Relaxed point defects in Cu2SiO3 (Cmc21)

Each is one defect in a periodic cell, named by the atoms that it adds and removes. Nearby atoms may have rearranged, and its site needn't be the most stable one. Unless it was free, the lattice is the bulk crystal's, which may come from another functional.

One Cu vacancy (Cu23O36Si12, charge -1), relaxed in r2SCAN:
71
Lattice="0 0 -10.0987 5.4209 7.8412 -5.0494 5.4209 -7.8412 -5.0494" pbc="T T T"
O 9.486 0.916 -18.035
O 6.744 -3.517 -15.526
Cu 7.972 -2.105 -15.493
O 9.464 -0.932 -15.528
Cu 8.28 0.515 -15.472
O 6.792 1.691 -15.54
Cu 8.005 3.132 -15.495
Si 5.516 6.121 -15.224
O 5.413 0.43 -13.672
O 5.381 -4.762 -13.63
O 5.452 5.685 -13.637
O 4.057 3.559 -13.059
Cu 7.967 -3.124 -12.965
O 4.045 -1.715 -13.018
O 6.768 -1.679 -12.96
O 9.502 0.907 -13.019
Cu 8.008 2.092 -12.974
O 6.783 3.514 -13.002
Cu 8.276 -0.515 -12.937
Si 5.441 -6.116 -12.705
Si 5.386 -0.877 -12.683
Si 5.424 4.346 -12.7
O 5.471 -5.683 -11.125
O 5.324 -0.395 -11.131
O 5.427 4.791 -11.127
O 4.1 -3.552 -10.5
O 6.818 -3.525 -10.47
O 1.465 -0.945 -10.474
O 9.553 -0.923 -10.505
O 6.833 1.635 -10.482
O 4.131 1.882 -10.546
Cu 2.891 -2.12 -10.444
Cu 8.055 -2.1 -10.448
Cu 8.302 0.467 -10.432
Cu 2.801 3.127 -10.432
Cu 7.972 3.12 -10.447
Si 5.461 -4.354 -10.165
Si 5.363 0.964 -10.201
Si 5.415 6.111 -10.16
O 5.45 -4.802 -8.595
O 5.363 0.478 -8.623
O 5.419 5.665 -8.587
Cu 2.536 -0.53 -8.051
O 4.049 -1.696 -7.996
O 6.772 -1.671 -8.006
O 1.373 0.935 -8.024
Cu 2.864 2.094 -7.979
O 6.763 3.507 -7.972
Cu 2.851 -3.136 -7.932
Cu 7.977 -3.117 -7.929
Cu 8.284 -0.521 -7.939
Cu 7.984 2.086 -7.92
O 4.038 3.546 -7.93
Si 5.401 -0.863 -7.69
Si 5.444 -6.124 -7.618
Si 5.413 4.332 -7.629
O 5.372 -5.651 -6.059
O 5.425 -0.442 -6.108
O 5.432 4.759 -6.055
O 4.063 1.687 -5.466
O 4.021 -3.515 -5.431
Cu 2.829 -2.074 -5.374
O 1.341 -0.896 -5.423
Cu 2.559 0.523 -5.392
Cu 2.88 3.13 -5.366
Si 5.384 -4.327 -5.108
Si 5.421 0.88 -5.141
Cu 2.834 -3.149 -2.851
O 1.395 0.921 -2.835
Cu 2.888 2.091 -2.778
Cu 2.528 -0.561 -2.728

One Si vacancy (Cu24O36Si11, charge -4), loosely relaxed in r2SCAN:
71
Lattice="0 0 -10.0987 5.4209 7.8412 -5.0494 5.4209 -7.8412 -5.0494" pbc="T T T"
O 9.343 0.869 -18.284
Cu 9.277 0.716 -16.278
O 6.857 -3.467 -15.754
O 6.623 1.847 -15.587
Cu 8.03 2.985 -15.467
Cu 8.048 -2.075 -15.38
O 9.49 -0.885 -15.177
Si 5.545 -4.249 -15.115
O 5.465 5.7 -13.652
O 5.607 0.463 -13.598
O 5.708 -4.359 -13.543
Cu 7.543 -3.671 -12.966
O 6.944 -1.69 -12.958
O 4.16 -1.623 -13.039
Cu 8.4 -0.473 -12.889
O 9.524 1.036 -12.858
Cu 7.961 2.101 -12.922
O 6.723 3.528 -12.904
O 4.039 3.622 -12.945
Si 5.561 -0.887 -12.691
Si 5.4 4.411 -12.638
Cu 6.155 -6.335 -12.176
O 5.517 -0.488 -11.098
O 5.378 4.885 -11.077
O 1.304 -1.039 -10.706
O 5.304 -5.833 -10.589
O 9.446 -1.061 -10.588
O 4.094 1.65 -10.594
Cu 2.507 0.481 -10.506
Cu 2.902 3.126 -10.525
O 6.689 -3.585 -10.446
Cu 7.968 -2.231 -10.427
Cu 2.827 -2.126 -10.42
O 6.793 1.7 -10.441
Cu 8.073 3.097 -10.431
O 4.004 -3.568 -10.293
Cu 8.364 0.521 -10.3
Si 5.438 0.865 -10.181
Si 5.466 6.131 -9.991
Si 5.371 -4.375 -9.937
O 5.349 0.404 -8.61
O 1.646 0.739 -8.533
O 5.38 5.599 -8.444
O 5.447 -4.593 -8.3
Cu 2.668 -0.674 -8.081
Cu 2.979 1.946 -8.071
Cu 8.155 -0.503 -7.992
O 6.72 -1.691 -7.906
Cu 8.106 2.181 -7.94
O 4.156 3.374 -7.947
O 6.891 3.593 -7.91
Cu 2.849 -3.211 -7.777
Cu 7.938 -3.112 -7.847
O 4.112 -1.824 -7.829
Si 5.383 -0.872 -7.57
Si 5.442 4.23 -7.564
Si 5.482 -6.024 -7.481
O 5.334 -0.342 -6.04
O 5.382 4.614 -5.978
O 5.53 -5.668 -5.885
Cu 2.619 2.86 -5.656
O 4.124 -3.541 -5.446
Cu 2.869 -2.145 -5.314
O 1.445 -0.968 -5.175
Si 5.404 6.029 -5.156
Si 5.366 0.992 -5.05
O 3.921 1.666 -5.064
Cu 2.922 2.1 -3.104
Cu 2.604 -0.462 -2.922
O 1.375 0.994 -2.868
Cu 2.971 -3.076 -2.845

One Si vacancy (Cu24O36Si11, charge -3, atomic moments summing to 1 μB), loosely relaxed in r2SCAN:
71
Lattice="0 0 -10.0987 5.4209 7.8412 -5.0494 5.4209 -7.8412 -5.0494" pbc="T T T"
O 9.397 0.925 -18.213
Cu 9.339 0.642 -16.276
O 6.853 -3.472 -15.745
O 6.573 1.86 -15.628
Cu 8.042 -2.081 -15.388
Cu 7.994 2.964 -15.44
O 9.486 -0.905 -15.156
Si 5.544 -4.262 -15.131
O 5.726 -4.432 -13.553
O 5.611 0.467 -13.607
O 5.487 5.717 -13.605
O 6.934 -1.701 -12.959
O 4.159 -1.623 -13.042
O 4.056 3.627 -12.95
Cu 7.536 -3.673 -12.929
Cu 8.392 -0.49 -12.911
O 9.521 1.016 -12.88
Cu 7.962 2.092 -12.906
O 6.742 3.529 -12.877
Si 5.558 -0.88 -12.694
Si 5.417 4.408 -12.611
Cu 5.993 -6.227 -12.422
O 5.516 -0.473 -11.102
O 5.377 4.858 -11.04
O 5.339 -5.836 -10.683
O 1.319 -1.049 -10.676
O 4.082 1.651 -10.564
Cu 2.904 3.134 -10.555
O 6.691 -3.593 -10.493
O 9.451 -1.04 -10.518
Cu 2.501 0.477 -10.538
Cu 2.825 -2.16 -10.419
Cu 7.964 -2.221 -10.422
Cu 8.333 0.497 -10.372
O 6.804 1.694 -10.408
Cu 8.069 3.104 -10.399
O 3.991 -3.61 -10.314
Si 5.435 0.867 -10.168
Si 5.372 -4.394 -9.977
Si 5.47 6.112 -9.966
O 5.34 0.41 -8.598
O 1.686 0.771 -8.591
O 5.381 5.612 -8.411
O 5.457 -4.63 -8.347
Cu 2.66 -0.673 -8.086
Cu 8.184 -0.463 -8.018
Cu 3.006 1.95 -8.049
Cu 7.967 -3.088 -7.87
O 4.121 -1.825 -7.854
O 6.753 -1.664 -7.924
Cu 8.102 2.204 -7.904
O 4.138 3.397 -7.905
O 6.878 3.604 -7.89
Cu 2.865 -3.21 -7.759
Si 5.393 -0.877 -7.573
Si 5.478 -6.042 -7.499
Si 5.434 4.244 -7.526
O 5.336 -0.368 -6.036
O 5.51 -5.672 -5.905
O 5.365 4.627 -5.939
Cu 2.661 2.914 -5.564
O 4.126 -3.536 -5.418
Cu 2.871 -2.131 -5.312
O 1.432 -0.965 -5.186
Si 5.345 0.977 -5.061
O 3.879 1.616 -5.08
Si 5.412 6.036 -5.114
Cu 2.608 -0.462 -2.977
Cu 2.927 2.115 -3.043
O 1.389 0.988 -2.859
Cu 2.945 -3.052 -2.839

One interstitial O atom (Cu24O37Si12, charge -2), loosely relaxed in r2SCAN:
73
Lattice="0 0 -10.0987 5.4209 7.8412 -5.0494 5.4209 -7.8412 -5.0494" pbc="T T T"
O 9.175 0.957 -17.69
O 9.487 -0.982 -15.558
Cu 8.344 0.529 -15.557
O 6.783 1.666 -15.569
O 6.768 -3.525 -15.481
Cu 7.973 -2.098 -15.514
Cu 7.976 3.116 -15.457
Si 5.423 6.573 -14.987
O 5.437 -7.587 -14.222
O 5.419 -5.037 -13.758
O 5.418 0.484 -13.665
O 5.42 5.71 -13.538
O 9.479 0.936 -13.101
Cu 7.988 -3.069 -13.017
O 4.072 -1.656 -13.042
O 6.768 -1.651 -13.046
Cu 8.283 -0.499 -13.036
Cu 7.979 2.091 -12.972
O 4.075 3.513 -12.972
O 6.764 3.512 -12.981
Si 5.419 -6.506 -12.94
Si 5.419 -0.843 -12.712
Si 5.421 4.358 -12.655
O 5.404 -5.815 -11.286
O 5.42 -0.383 -11.145
O 5.424 4.71 -11.043
O 4.075 -3.605 -10.672
O 6.771 -3.617 -10.679
O 1.518 -0.949 -10.627
O 9.323 -0.947 -10.61
Cu 2.86 -2.212 -10.522
Cu 7.985 -2.218 -10.533
Si 5.42 -4.478 -10.407
Cu 2.613 0.531 -10.437
Cu 8.227 0.531 -10.422
O 4.071 1.746 -10.431
O 6.771 1.747 -10.431
Cu 8 3.154 -10.351
Cu 2.846 3.157 -10.331
Si 5.421 0.915 -10.144
Si 5.424 6.08 -10.13
O 5.422 -4.808 -8.796
O 5.422 0.401 -8.593
O 5.426 5.807 -8.521
Cu 2.833 -3.168 -7.999
Cu 8.004 -3.171 -8.001
O 4.078 -1.779 -8.015
O 6.747 -1.793 -8.026
Cu 2.668 -0.513 -7.989
Cu 8.165 -0.534 -7.984
O 4.107 3.694 -7.853
Si 5.423 -6.084 -7.793
Cu 2.946 2.261 -7.816
Cu 7.893 2.25 -7.823
O 6.734 3.688 -7.849
Si 5.419 -0.953 -7.669
O 1.661 0.974 -7.57
Si 5.422 4.558 -7.442
O 5.429 -5.57 -6.264
O 5.427 -0.49 -6.095
O 5.419 5.034 -5.909
O 1.362 -0.981 -5.46
Cu 2.511 0.527 -5.467
O 4.068 1.669 -5.48
O 4.078 -3.527 -5.39
Cu 2.869 -2.102 -5.404
Cu 2.874 3.116 -5.341
Si 5.424 0.866 -5.155
Si 5.423 -4.398 -5.142
O 1.364 0.934 -3.015
Cu 2.851 -3.074 -2.905
Cu 2.554 -0.503 -2.938
Cu 2.868 2.085 -2.87

One interstitial O atom (Cu24O37Si12, charge -1, atomic moments summing to 1 μB), loosely relaxed in r2SCAN:
73
Lattice="0 0 -10.0987 5.4209 7.8412 -5.0494 5.4209 -7.8412 -5.0494" pbc="T T T"
O 9.163 0.957 -17.684
O 9.484 -0.989 -15.567
Cu 8.382 0.55 -15.581
O 6.794 1.658 -15.585
O 6.772 -3.536 -15.473
Cu 7.977 -2.111 -15.528
Cu 7.969 3.121 -15.454
Si 5.42 6.559 -14.975
O 5.423 -7.588 -14.194
O 5.413 -5.034 -13.751
O 5.424 0.491 -13.673
O 5.417 5.706 -13.53
Cu 8.281 -0.485 -13.054
O 9.475 0.941 -13.121
Cu 7.99 -3.059 -13.017
O 4.072 -1.643 -13.047
O 6.775 -1.642 -13.049
Cu 7.978 2.094 -12.971
O 4.07 3.51 -12.974
O 6.766 3.512 -12.984
Si 5.415 -6.489 -12.922
Si 5.423 -0.833 -12.716
Si 5.419 4.351 -12.65
O 5.408 -5.824 -11.28
O 5.424 -0.382 -11.146
O 5.424 4.699 -11.036
O 4.073 -3.611 -10.683
O 6.781 -3.628 -10.686
O 1.522 -0.946 -10.584
O 9.317 -0.945 -10.58
Cu 2.87 -2.202 -10.53
Cu 7.975 -2.209 -10.541
Si 5.421 -4.476 -10.405
Cu 2.613 0.533 -10.441
Cu 8.226 0.532 -10.427
O 4.068 1.743 -10.423
O 6.775 1.744 -10.423
Cu 7.993 3.155 -10.362
Cu 2.851 3.154 -10.337
Si 5.421 0.913 -10.141
Si 5.424 6.074 -10.133
O 5.422 -4.803 -8.795
O 5.422 0.403 -8.588
O 5.422 5.814 -8.521
Cu 2.834 -3.17 -7.993
Cu 7.999 -3.177 -7.991
O 4.077 -1.782 -8.027
O 6.748 -1.797 -8.04
Cu 2.663 -0.525 -7.999
Cu 8.166 -0.542 -7.993
Si 5.423 -6.083 -7.795
Cu 2.974 2.239 -7.78
Cu 7.872 2.241 -7.803
O 4.101 3.704 -7.843
O 6.743 3.703 -7.838
Si 5.419 -0.959 -7.673
O 1.666 0.97 -7.58
Si 5.422 4.569 -7.439
O 5.426 -5.584 -6.26
O 5.43 -0.498 -6.098
O 5.417 5.044 -5.904
O 1.364 -0.986 -5.466
Cu 2.473 0.553 -5.482
O 4.067 1.661 -5.494
O 4.074 -3.535 -5.388
Cu 2.866 -2.111 -5.415
Cu 2.88 3.112 -5.333
Si 5.428 0.861 -5.165
Si 5.421 -4.405 -5.141
O 1.365 0.936 -3.029
Cu 2.854 -3.057 -2.904
Cu 2.56 -0.491 -2.947
Cu 2.866 2.085 -2.861

One interstitial Cu atom (Cu25O36Si12, charge +1), loosely relaxed in r2SCAN:
73
Lattice="0 0 -10.0987 5.4209 7.8412 -5.0494 5.4209 -7.8412 -5.0494" pbc="T T T"
O 9.318 0.969 -18.055
O 9.449 -0.893 -15.651
O 6.768 -3.521 -15.546
Cu 7.951 -2.062 -15.543
Cu 8.29 0.559 -15.476
O 6.784 1.719 -15.49
Cu 7.979 3.178 -15.503
Si 5.465 0.856 -15.159
O 5.328 -4.745 -13.666
O 5.393 5.684 -13.655
O 5.338 0.472 -13.592
O 6.745 -1.631 -13.059
O 4.013 -1.715 -12.997
Cu 8.245 -0.463 -12.995
O 9.474 0.945 -13.044
Cu 8.005 2.141 -12.99
O 4.078 3.494 -13.033
O 6.796 3.563 -13.027
Cu 7.92 -3.046 -12.944
Si 5.279 -6.09 -12.715
Si 5.365 -0.894 -12.678
Si 5.42 4.349 -12.71
O 5.36 -5.655 -11.143
O 5.388 -0.47 -11.099
O 5.394 4.788 -11.133
Cu 2.858 3.165 -10.599
O 4.055 -3.485 -10.486
O 6.791 -3.543 -10.54
Cu 2.834 -2.069 -10.452
O 1.352 -0.895 -10.5
O 9.455 -0.889 -10.485
Cu 8.28 0.553 -10.473
O 4.065 1.713 -10.465
O 6.78 1.708 -10.515
Cu 7.96 3.172 -10.486
Cu 7.967 -2.076 -10.439
Cu 2.539 0.56 -10.442
Si 5.407 -4.319 -10.19
Si 5.43 0.891 -10.208
Si 5.378 6.149 -10.218
O 5.438 -4.759 -8.616
O 5.488 0.427 -8.595
O 5.314 5.754 -8.628
Cu 2.446 2.332 -8.284
O 1.186 0.916 -8.058
Cu 7.988 -3.19 -7.954
O 6.749 -1.779 -7.998
Cu 8.233 -0.565 -7.956
O 3.957 3.59 -7.955
O 6.657 3.574 -8.039
Cu 2.83 -3.064 -7.932
O 3.995 -1.599 -7.925
Cu 2.563 -0.342 -7.894
Cu 7.864 2.158 -7.927
Si 5.418 -6.094 -7.666
Si 5.34 4.436 -7.677
Si 5.433 -0.946 -7.614
Cu 4.483 1.615 -7.429
O 5.414 -5.655 -6.09
O 5.378 4.827 -6.098
O 5.498 -0.479 -6.033
O 4.035 -3.493 -5.506
O 1.338 -0.897 -5.455
O 4.098 1.681 -5.475
Cu 2.814 -2.081 -5.371
Cu 2.536 0.543 -5.389
Cu 2.863 3.134 -5.343
Si 5.383 -4.313 -5.15
Si 5.401 6.15 -5.122
Cu 2.789 -3.144 -2.886
Cu 2.52 -0.54 -2.87
O 1.356 0.921 -2.936
Cu 2.865 2.062 -2.898

One interstitial Si atom (Cu24O36Si13, charge +2), loosely relaxed in r2SCAN:
73
Lattice="0 0 -10.0987 5.4209 7.8412 -5.0494 5.4209 -7.8412 -5.0494" pbc="T T T"
O 9.5 0.855 -18.217
O 6.817 1.7 -15.701
O 6.55 -3.217 -15.518
Cu 8.325 0.562 -15.541
Cu 7.986 3.138 -15.404
O 9.484 -0.89 -15.348
Cu 7.902 -1.933 -15.044
O 5.531 -4.813 -13.668
O 5.585 0.607 -13.658
O 5.168 5.559 -13.716
O 4.194 -1.498 -13.247
O 9.48 1.021 -12.983
O 6.665 3.493 -13.03
Cu 3.185 -2.949 -12.871
O 6.864 -1.637 -12.854
Cu 8.35 -0.463 -12.891
Cu 7.941 2.109 -12.946
Si 5.438 -6.216 -12.781
Cu 7.348 -3.709 -12.822
Si 5.503 -0.735 -12.716
O 3.946 3.494 -12.671
Si 5.368 4.352 -12.641
O 5.409 -5.749 -11.206
O 5.231 -0.32 -11.151
Cu 2.7 3.83 -11.182
O 5.437 4.881 -11.108
O 6.749 -3.579 -10.767
Cu 7.838 -2.038 -10.611
O 9.356 -0.909 -10.569
O 4.066 -3.533 -10.537
O 1.232 -1.058 -10.537
Cu 2.799 -2.121 -10.384
Cu 8.162 0.567 -10.399
O 6.608 1.731 -10.403
Cu 7.872 3.082 -10.405
Si 5.399 -4.396 -10.277
Cu 2.346 0.44 -10.346
O 3.82 1.699 -10.116
Si 5.478 6.197 -10.125
Si 5.308 0.866 -10.047
Si 3.457 3.021 -9.061
O 5.539 -4.772 -8.699
O 5.631 5.724 -8.563
O 5.306 0.341 -8.525
Cu 7.922 -3.151 -8.353
O 4.918 3.24 -8.436
O 1.352 0.772 -8.059
O 6.791 -1.704 -7.956
Cu 2.789 -3.227 -7.948
O 4.048 -1.847 -7.853
Cu 2.518 -0.697 -7.893
Cu 8.227 -0.492 -7.935
Cu 8.102 2.122 -7.944
Si 5.451 -6.06 -7.677
Si 5.754 4.386 -7.655
Si 5.391 -0.991 -7.576
O 7.219 3.73 -7.558
Cu 2.851 1.745 -7.225
O 5.176 4.707 -6.162
O 5.557 -5.552 -6.126
O 5.387 -0.479 -6.02
O 1.395 -0.834 -5.488
O 4.092 1.732 -5.49
Cu 2.838 -2.081 -5.418
Cu 2.972 3.29 -5.359
O 3.913 -3.618 -5.339
Si 5.492 0.906 -5.166
Si 5.25 6.044 -5.183
Si 5.366 -4.273 -5.128
Cu 2.601 0.549 -5.136
Cu 2.835 2.036 -2.97
O 1.345 0.881 -2.93
Cu 2.604 -0.503 -2.794

One interstitial Si atom (Cu24O36Si13, charge +1, atomic moments summing to 0.8 μB), loosely relaxed in r2SCAN:
73
Lattice="0 0 -10.0987 5.4209 7.8412 -5.0494 5.4209 -7.8412 -5.0494" pbc="T T T"
O 9.304 0.874 -18.185
O 6.829 1.745 -15.643
O 6.459 -3.154 -15.476
Cu 8.34 0.603 -15.519
O 9.485 -0.867 -15.439
Cu 8.004 3.177 -15.37
Cu 7.856 -1.865 -15.143
Si 5.535 0.928 -15.143
O 5.256 5.558 -13.752
O 5.413 -4.848 -13.69
O 5.767 0.563 -13.557
O 4.27 -1.484 -13.264
O 9.514 0.981 -12.995
O 6.712 3.492 -13.008
Cu 7.432 -3.679 -12.86
Cu 3.199 -2.896 -12.895
Cu 8.414 -0.529 -12.91
Cu 7.967 2.079 -12.936
Si 5.286 -6.242 -12.805
O 6.935 -1.717 -12.823
Si 5.593 -0.799 -12.666
O 3.983 3.539 -12.726
Si 5.403 4.36 -12.662
O 5.353 -5.743 -11.233
O 5.321 -0.458 -11.083
Cu 2.695 3.836 -11.113
O 5.501 4.925 -11.143
O 6.764 -3.588 -10.696
Cu 7.87 -2.063 -10.552
O 1.256 -1.077 -10.613
O 9.386 -0.913 -10.559
O 4.09 -3.513 -10.528
Cu 2.825 -2.118 -10.404
Cu 2.385 0.401 -10.371
Cu 8.193 0.538 -10.435
O 6.631 1.662 -10.439
Cu 7.835 3.056 -10.404
Si 5.41 -4.403 -10.279
Si 5.478 6.238 -10.164
O 3.893 1.564 -10.121
Si 5.362 0.776 -10.022
Si 3.508 2.982 -9.154
O 5.529 -4.805 -8.708
O 5.583 5.768 -8.595
O 5.41 0.328 -8.478
O 4.977 3.242 -8.512
Cu 7.913 -3.183 -8.304
O 1.085 0.61 -8.104
Cu 2.821 -3.207 -7.944
O 6.722 -1.793 -7.885
Cu 2.45 -0.65 -7.881
Cu 8.152 -0.574 -7.934
Cu 7.981 2.183 -7.904
O 3.995 -1.758 -7.77
Si 5.47 -6.072 -7.669
Si 5.72 4.415 -7.703
Si 5.385 -0.976 -7.496
Cu 2.494 1.857 -7.469
O 7.211 3.832 -7.543
O 5.141 4.715 -6.205
O 5.513 -5.516 -6.137
O 5.404 -0.425 -5.956
O 1.399 -0.767 -5.478
Cu 2.986 3.218 -5.506
Cu 2.817 -2.044 -5.379
O 3.842 -3.611 -5.347
Cu 2.644 0.609 -5.294
O 4.139 1.754 -5.163
Si 5.28 6.036 -5.213
Si 5.313 -4.245 -5.127
Cu 2.678 -0.466 -2.886
O 1.393 0.901 -2.873
Cu 2.872 2.07 -2.917

O in place of one Cu atom (Cu23O37Si12, charge -1, atomic moments summing to 2 μB), loosely relaxed in r2SCAN:
72
Lattice="0 0 -10.0987 5.4209 7.8412 -5.0494 5.4209 -7.8412 -5.0494" pbc="T T T"
O 9.463 0.891 -18.157
O 6.652 1.587 -15.676
O 6.845 -3.646 -15.479
Cu 8.002 -2.146 -15.532
O 9.47 -0.901 -15.549
Cu 8.185 0.478 -15.509
Cu 7.809 3.037 -15.51
O 5.236 0.46 -13.743
O 5.54 5.659 -13.678
O 5.336 -4.734 -13.598
O 6.725 -1.677 -13.278
Cu 8.26 -0.539 -13.061
O 4.087 3.578 -13.132
Cu 7.946 -3.068 -12.973
O 6.808 3.461 -12.993
O 4.013 -1.657 -12.871
O 9.553 0.809 -12.921
Cu 8.035 2.015 -12.922
Si 5.413 -0.85 -12.778
Si 5.317 -6.077 -12.661
Si 5.465 4.329 -12.716
Cu 2.436 -0.772 -11.992
O 5.763 -0.334 -11.28
O 5.45 4.86 -11.183
O 5.217 -5.732 -11.073
O 1.115 -0.679 -10.556
O 4.58 2.321 -10.572
O 6.564 -3.568 -10.496
Cu 7.821 -2.202 -10.454
O 9.346 -1.141 -10.494
Cu 8 3.09 -10.493
O 3.86 -3.641 -10.357
O 3.654 0.076 -10.361
Cu 8.253 0.361 -10.43
Cu 2.936 3.044 -10.393
O 6.909 1.596 -10.263
Si 5.278 0.91 -10.207
Si 5.426 6.139 -10.178
Si 5.26 -4.43 -10.089
Cu 3.652 -1.768 -10.104
Cu 2.167 0.57 -9.409
O 5.417 0.416 -8.597
O 5.369 5.675 -8.61
O 5.41 -4.891 -8.537
O 4.155 -1.884 -8.166
Cu 7.891 2.024 -8.071
Cu 8.006 -3.122 -7.965
O 6.78 3.55 -8.018
Cu 8.261 -0.521 -7.878
Cu 2.886 -3.203 -7.779
O 6.798 -1.7 -7.832
O 1.327 1.02 -7.808
O 4.01 3.607 -7.836
Si 5.365 -0.932 -7.695
Cu 2.837 2.162 -7.709
Si 5.433 4.353 -7.651
Si 5.501 -6.219 -7.56
O 5.162 -0.506 -6.124
O 5.579 4.774 -6.077
O 5.432 -5.727 -5.996
O 4.092 -3.53 -5.491
O 3.946 1.75 -5.542
Cu 2.859 -2.117 -5.372
O 1.397 -0.921 -5.361
Cu 2.441 0.601 -5.338
Cu 2.71 3.157 -5.269
Si 5.258 0.856 -5.22
Si 5.423 -4.363 -5.099
Si 5.399 6.098 -5.138
Cu 2.848 -3.113 -2.926
O 1.499 0.885 -2.799
Cu 2.921 2.121 -2.791

O in place of one Cu atom (Cu23O37Si12, charge -3), loosely relaxed in r2SCAN:
72
Lattice="0 0 -10.0987 5.4209 7.8412 -5.0494 5.4209 -7.8412 -5.0494" pbc="T T T"
O 9.396 0.936 -18.075
Cu 7.986 -2.124 -15.555
O 9.458 -0.874 -15.557
Cu 7.913 3.096 -15.557
O 6.785 -3.59 -15.549
Cu 8.211 0.516 -15.427
O 6.705 1.66 -15.441
O 5.443 -4.844 -13.653
O 5.083 0.402 -13.731
O 5.509 5.637 -13.73
O 4.149 3.546 -13.232
O 6.67 -1.576 -13.089
O 9.534 0.864 -13.054
Cu 7.818 -3.055 -13.032
Cu 8.197 -0.478 -12.965
O 6.852 3.513 -12.975
O 4.012 -1.872 -12.897
Cu 8.024 2.052 -12.905
Si 5.397 -6.198 -12.72
Si 5.231 -0.88 -12.695
Si 5.476 4.331 -12.735
O 5.351 -0.265 -11.208
Cu 2.325 0.697 -11.181
O 5.461 4.955 -11.246
O 5.398 -5.743 -11.141
O 1.34 -1.07 -10.693
O 6.741 -3.59 -10.567
O 9.484 -1.03 -10.551
O 4.723 2.5 -10.646
Cu 2.984 3.164 -10.624
O 4.022 -3.621 -10.469
Cu 7.964 -2.175 -10.51
Cu 2.86 -2.142 -10.544
Cu 8.247 0.333 -10.448
O 6.908 1.54 -10.36
Cu 7.984 3.052 -10.419
Si 5.395 -4.405 -10.2
Si 5.398 6.154 -10.16
Si 5.167 1.016 -10.123
O 3.501 0.564 -9.737
O 5.443 -4.824 -8.624
O 5.254 5.604 -8.63
O 5.605 0.478 -8.535
Cu 2.848 1.943 -8.293
Cu 2.623 -0.614 -8.132
Cu 8.063 -3.163 -8.003
O 4.181 -1.775 -8.019
O 6.84 -1.76 -7.95
O 1.253 0.74 -7.976
Cu 7.833 2.041 -8.01
O 6.619 3.485 -8.012
Cu 2.896 -3.118 -7.898
Cu 8.299 -0.561 -7.921
O 3.818 3.548 -7.918
Si 5.484 -0.897 -7.687
Si 5.248 4.266 -7.692
Si 5.453 -6.139 -7.648
O 5.342 -5.679 -6.084
O 5.471 -0.522 -6.085
O 5.294 4.634 -6.098
O 4.037 1.645 -5.704
Cu 2.534 0.488 -5.632
Cu 2.825 3.064 -5.523
O 4.043 -3.55 -5.422
Cu 2.84 -2.108 -5.288
O 1.371 -0.893 -5.211
Si 5.325 0.829 -5.177
Si 5.438 6.005 -5.213
Si 5.409 -4.362 -5.116
Cu 2.701 -3.165 -2.879
Cu 2.94 2.118 -2.947
O 1.442 0.949 -2.798

O in place of one Cu atom (Cu23O37Si12, charge -2, atomic moments summing to 1 μB), loosely relaxed in r2SCAN:
72
Lattice="0 0 -10.0987 5.4209 7.8412 -5.0494 5.4209 -7.8412 -5.0494" pbc="T T T"
O 9.453 0.889 -18.135
O 6.655 1.583 -15.677
O 6.833 -3.643 -15.476
Cu 8.009 -2.154 -15.53
O 9.478 -0.901 -15.543
Cu 8.188 0.473 -15.51
Cu 7.798 3.037 -15.503
O 5.249 0.462 -13.742
O 5.545 5.66 -13.688
O 5.323 -4.744 -13.589
O 6.728 -1.675 -13.291
Cu 8.262 -0.539 -13.057
O 4.096 3.581 -13.138
Cu 7.944 -3.069 -12.986
O 6.808 3.464 -12.996
O 4.027 -1.664 -12.899
O 9.557 0.811 -12.934
Cu 8.034 2.015 -12.917
Si 5.417 -0.852 -12.783
Si 5.469 4.337 -12.721
Si 5.317 -6.087 -12.647
Cu 2.439 -0.775 -12.017
O 5.769 -0.341 -11.289
O 5.462 4.873 -11.189
O 5.19 -5.729 -11.059
O 1.109 -0.692 -10.6
O 4.597 2.33 -10.597
O 6.539 -3.565 -10.488
Cu 7.814 -2.22 -10.458
O 9.342 -1.164 -10.496
Cu 8.005 3.079 -10.49
O 3.662 0.086 -10.355
Cu 8.245 0.333 -10.446
Cu 2.938 3.042 -10.383
O 3.841 -3.64 -10.345
O 6.913 1.582 -10.278
Si 5.262 0.906 -10.216
Si 5.436 6.143 -10.176
Si 5.24 -4.425 -10.081
Cu 3.645 -1.756 -10.121
Cu 2.191 0.602 -9.359
O 5.441 0.41 -8.603
O 5.384 5.678 -8.608
O 5.393 -4.881 -8.528
O 4.163 -1.891 -8.149
Cu 7.89 2.026 -8.078
Cu 8.009 -3.129 -7.955
O 6.782 3.552 -8.02
Cu 8.252 -0.524 -7.881
Cu 2.883 -3.197 -7.787
O 6.797 -1.71 -7.821
O 1.315 1.011 -7.758
O 4.017 3.62 -7.841
Si 5.366 -0.932 -7.697
Cu 2.818 2.197 -7.72
Si 5.436 4.354 -7.65
Si 5.5 -6.214 -7.558
O 5.169 -0.501 -6.124
O 5.576 4.752 -6.072
O 5.417 -5.726 -5.997
O 4.091 -3.535 -5.478
O 3.957 1.759 -5.528
Cu 2.863 -2.116 -5.369
O 1.403 -0.915 -5.355
Cu 2.455 0.606 -5.351
Cu 2.697 3.157 -5.269
Si 5.26 0.858 -5.219
Si 5.409 6.098 -5.155
Si 5.422 -4.37 -5.088
Cu 2.845 -3.106 -2.922
O 1.495 0.899 -2.813
Cu 2.922 2.128 -2.778
